Relaxed structures: Fm-3m Ba2MgWO6(111) on P63/mmc ScAl3C3(0001)

2 cells of Ba2MgWO6(111) on 6 of ScAl3C3(0001), with [1-10] along [01-10]; the film is strained by +1.4% and +1.4% in the plane and −0.5% along its normal. The learned potential PET-MAD placed the film on the substrate, for up to three pairs of terminations. DFT then relaxed up to 6 Å on each side of the interface, with the rest of the substrate held and the rest of the film rigid, and the same atoms of each slab alone.

The interface (54 Al, 16 Ba, 54 C, 8 Mg, 48 O, 18 Sc and 8 W atoms), relaxed in r2SCAN+rVV10:
206
Lattice="-5.0137 -2.8947 0 5.0137 -8.684 0 0 0 57.6" pbc="T T F"
Sc 0.122 -11.506 7.288
Sc -1.55 -8.611 7.288
Sc -3.221 -5.717 7.288
C 3.436 -7.667 8.332
C 1.765 -4.772 8.332
C 0.093 -1.877 8.332
C 1.58 -10.664 8.537
C -0.091 -7.769 8.537
C -1.762 -4.874 8.537
Al 1.574 -6.812 8.937
Al -0.097 -3.917 8.937
Al -1.768 -1.022 8.937
Al 0.094 -9.594 9.183
Al -1.577 -6.699 9.183
Al -3.249 -3.804 9.183
C -0.008 -9.655 11.146
Al 0.002 -7.719 11.097
Al 3.334 -7.726 11.051
C -1.68 -6.76 11.146
C 1.672 -6.756 11.051
Al -1.669 -4.825 11.097
Al 1.662 -4.832 11.051
C -3.351 -3.866 11.146
C 0 -3.861 11.051
Al -3.341 -1.93 11.097
Al -0.009 -1.937 11.051
C -1.671 -0.967 11.051
Al 0 -9.649 13.114
Al -1.671 -6.754 13.114
Al 1.671 -6.754 13.114
Al -3.343 -3.86 13.114
Al 0 -3.86 13.114
Al -1.671 -0.965 13.114
C 0 -7.719 13.823
C 3.342 -7.719 13.823
C -1.671 -4.824 13.823
C 1.671 -4.824 13.823
C -3.343 -1.93 13.823
C 0 -1.93 13.823
Sc 1.671 -8.684 15.279
Sc 0 -5.789 15.279
Sc 3.342 -5.789 15.279
Sc -1.671 -2.895 15.279
Sc 1.671 -2.895 15.279
Sc 0 0 15.279
C 0 -9.649 16.734
C -1.671 -6.754 16.734
C 1.671 -6.754 16.734
C -3.343 -3.86 16.734
C 0 -3.86 16.734
C -1.671 -0.965 16.734
Al 0 -7.719 17.443
Al 3.342 -7.719 17.443
Al -1.671 -4.824 17.443
Al 1.671 -4.824 17.443
Al -3.343 -1.93 17.443
Al 0 -1.93 17.443
Al 0 -9.649 19.451
C 0 -7.719 19.451
C 3.342 -7.719 19.451
Al -1.671 -6.754 19.451
Al 1.671 -6.754 19.451
C -1.671 -4.824 19.451
C 1.671 -4.824 19.451
Al -3.343 -3.86 19.451
Al 0 -3.86 19.451
C -3.343 -1.93 19.451
C 0 -1.93 19.451
Al -1.671 -0.965 19.451
Al 0 -7.719 21.459
Al 3.342 -7.719 21.459
Al -1.671 -4.824 21.459
Al 1.671 -4.824 21.459
Al -3.343 -1.93 21.459
Al 0 -1.93 21.459
C 0 -9.649 22.168
C -1.671 -6.754 22.168
C 1.671 -6.754 22.168
C -3.343 -3.86 22.168
C 0 -3.86 22.168
C -1.671 -0.965 22.168
Sc 1.671 -8.684 23.624
Sc 0 -5.789 23.624
Sc 3.342 -5.789 23.624
Sc -1.671 -2.895 23.624
Sc 1.671 -2.895 23.624
Sc 0 0 23.624
C 0 -7.719 25.08
C 3.342 -7.719 25.08
C -1.671 -4.824 25.08
C 1.671 -4.824 25.08
C -3.343 -1.93 25.08
C 0 -1.93 25.08
Al 0 -9.649 25.789
Al -1.671 -6.754 25.789
Al 1.671 -6.754 25.789
Al -3.343 -3.86 25.789
Al 0 -3.86 25.789
Al -1.671 -0.965 25.789
Al 3.36 -7.726 27.647
C 1.699 -6.749 27.747
Al -1.684 -4.829 27.683
Al -0.01 -1.933 27.67
C -0.011 -9.644 27.835
C -1.644 -6.73 27.821
C -3.355 -3.871 27.842
C -0.029 -3.851 27.783
C -1.664 -0.965 27.803
Al 0.014 -7.708 27.858
Al 1.665 -10.602 28.034
Al 1.686 -4.791 27.994
Al 1.845 -6.809 29.685
Al 3.436 -9.593 29.826
Al -0.074 -3.828 29.773
Al -0.144 -9.681 29.908
Al -1.605 -6.738 29.932
Al -3.481 -3.914 29.865
C 1.665 -4.799 30.184
C 1.676 -10.605 30.417
C 0.124 -7.65 30.495
C 3.275 -7.775 30.611
C -0.074 -1.999 30.631
C -1.62 -4.854 30.783
Sc 0.657 -5.714 31.687
Sc 1.578 -8.641 31.767
Sc -1.804 -2.894 31.783
Mg 1.455 -2.763 32.013
Ba 4.552 -8.526 33.075
O 1.939 -10.086 33.443
O 1.526 -7.049 33.356
O 1.563 -4.41 33.373
O -3.175 -4.131 33.43
O -1.023 -8.656 33.675
O -0.871 -2.847 33.689
Ba -1.084 -5.828 33.891
W 2.403 -5.826 34.558
W -2.5 -2.759 34.705
O -4.183 -2.77 35.641
O 3.079 -7.182 35.703
O 0.747 -5.776 35.723
Ba 0.736 -8.622 35.757
O -1.954 -7.287 35.768
O -1.837 -4.201 35.826
Ba 0.761 -2.851 35.787
O -1.776 -1.464 35.848
Mg 4.072 -8.611 36.935
Mg -0.923 -5.731 37.045
Ba 2.404 -5.727 38.129
Ba -2.61 -2.832 38.129
O -0.057 -9.987 38.171
O 2.32 -8.624 38.169
O -0.065 -7.258 38.168
O -2.694 -5.73 38.169
O -0.057 -4.197 38.171
O -0.065 -1.469 38.168
W 0.734 -8.622 39.283
W 0.734 -2.833 39.283
O 1.535 -9.985 40.396
O -0.854 -8.615 40.395
Ba 4.076 -8.621 40.437
O 1.525 -7.26 40.398
Ba -0.938 -5.727 40.437
O -3.489 -4.366 40.398
O 1.535 -4.196 40.396
O -0.854 -2.826 40.395
Mg 2.405 -5.727 41.601
Mg -2.608 -2.832 41.601
Ba 0.733 -8.621 42.766
O 3.277 -7.258 42.805
O -1.728 -7.092 42.809
O 0.649 -5.73 42.806
O -1.736 -4.363 42.805
O -4.365 -2.835 42.806
Ba 0.733 -2.832 42.766
O -1.728 -1.303 42.809
W 4.076 -8.622 43.92
W -0.938 -5.727 43.92
O -0.146 -10.155 45.035
O 2.489 -8.615 45.032
O -0.136 -7.09 45.033
O -2.525 -5.721 45.032
O -0.146 -4.366 45.035
O -0.136 -1.301 45.033
Ba 2.404 -5.727 45.074
Ba -2.609 -2.832 45.074
Mg 0.736 -8.625 46.242
Mg 0.734 -2.83 46.257
Ba -0.952 -5.704 47.284
O 1.607 -10.134 47.431
O -3.375 -4.25 47.445
O -0.997 -2.874 47.439
O -1.021 -8.584 47.499
Ba 4.082 -8.628 47.464
O 1.579 -7.085 47.512
O 1.601 -4.333 47.517
W 2.424 -5.757 48.635
W -2.623 -2.801 48.589
O 3.19 -7.062 49.645
O -4.163 -2.847 49.588
Ba 0.651 -2.681 49.578
O -1.818 -1.488 49.588
Ba 0.808 -8.759 49.681
O -1.811 -4.206 49.727
O -1.823 -7.252 49.781
O 0.839 -5.719 49.788
Mg -0.934 -5.722 50.329

The strained slab of Fm-3m Ba2MgWO6(111) alone (16 Ba, 8 Mg, 48 O and 8 W atoms), relaxed in r2SCAN+rVV10:
80
Lattice="-5.0137 -2.8947 0 5.0137 -8.684 0 0 0 30.72" pbc="T T F"
Mg 0.727 -2.819 6.61
O 1.6 -4.33 7.239
O -3.402 -4.189 7.187
O -1.037 -2.825 7.184
O 1.624 -10.162 7.317
Ba 4 -8.483 7.294
O -1.059 -8.591 7.369
O 1.605 -7.052 7.372
Ba -0.867 -5.845 7.398
W -2.632 -2.787 8.327
W 2.417 -5.742 8.366
O -1.81 -4.21 9.447
Ba 0.724 -8.599 9.506
O -1.845 -7.19 9.523
O 3.2 -7.098 9.53
O 0.789 -5.67 9.527
O -4.203 -2.855 9.462
O -1.786 -1.461 9.458
Ba 0.742 -2.838 9.666
Mg 4.068 -8.603 10.724
Mg -0.943 -5.714 10.709
O -0.062 -9.971 11.931
O 2.316 -8.609 11.928
O -0.069 -7.242 11.927
O -2.698 -5.714 11.928
Ba 2.4 -5.711 11.888
O -0.062 -4.181 11.931
Ba -2.614 -2.816 11.888
O -0.069 -1.453 11.927
W 0.729 -8.606 13.042
W 0.729 -2.817 13.042
O 1.53 -9.969 14.155
O -0.858 -8.6 14.154
Ba 4.071 -8.605 14.196
O 1.521 -7.245 14.157
Ba -0.943 -5.711 14.196
O -3.493 -4.35 14.157
O 1.53 -4.18 14.155
O -0.858 -2.81 14.154
Mg 2.401 -5.711 15.361
Mg -2.613 -2.816 15.361
Ba 0.729 -8.605 16.526
Ba 0.729 -2.816 16.526
O 3.273 -7.242 16.565
O -1.733 -7.076 16.568
O 0.644 -5.714 16.566
O -1.741 -4.348 16.565
O -4.369 -2.819 16.566
O -1.733 -1.287 16.568
W 4.072 -8.606 17.68
W -0.942 -5.711 17.68
O -0.151 -10.139 18.795
O 2.485 -8.6 18.792
O -0.141 -7.075 18.793
O -2.529 -5.705 18.792
Ba 2.4 -5.711 18.834
O -0.151 -4.35 18.795
Ba -2.614 -2.816 18.834
O -0.141 -1.285 18.793
Mg 0.732 -8.609 20.002
Mg 0.73 -2.814 20.016
Ba -0.956 -5.688 21.044
O 1.603 -10.118 21.191
Ba 4.078 -8.613 21.223
O -3.38 -4.234 21.204
O -1.001 -2.858 21.198
O -1.025 -8.568 21.259
O 1.574 -7.07 21.271
O 1.597 -4.317 21.277
W -2.628 -2.785 22.349
W 2.42 -5.741 22.394
O -4.167 -2.831 23.347
Ba 0.646 -2.665 23.337
O -1.823 -1.473 23.347
Ba 0.804 -8.743 23.441
O 3.185 -7.046 23.405
O -1.828 -7.236 23.54
O 0.835 -5.703 23.548
O -1.815 -4.19 23.486
Mg -0.939 -5.706 24.089
